Relaxed crystal structures

YMo2Co10 (Immm), relaxed in r2SCAN:
{"group": "Immm", "cell": {"a": 4.663, "b": 8.464, "c": 8.396}, "sites": [["Y", "2a", 0, 0, 0], ["Mo", "4i", 0, 0, 0.359], ["Co", "4g", 0, 0.3605, 0], ["Co", "4h", 0, 0.2817, 0.5], ["Co", "4j", 0.5, 0, 0.221], ["Co", "8k", 0.25, 0.25, 0.25]]}
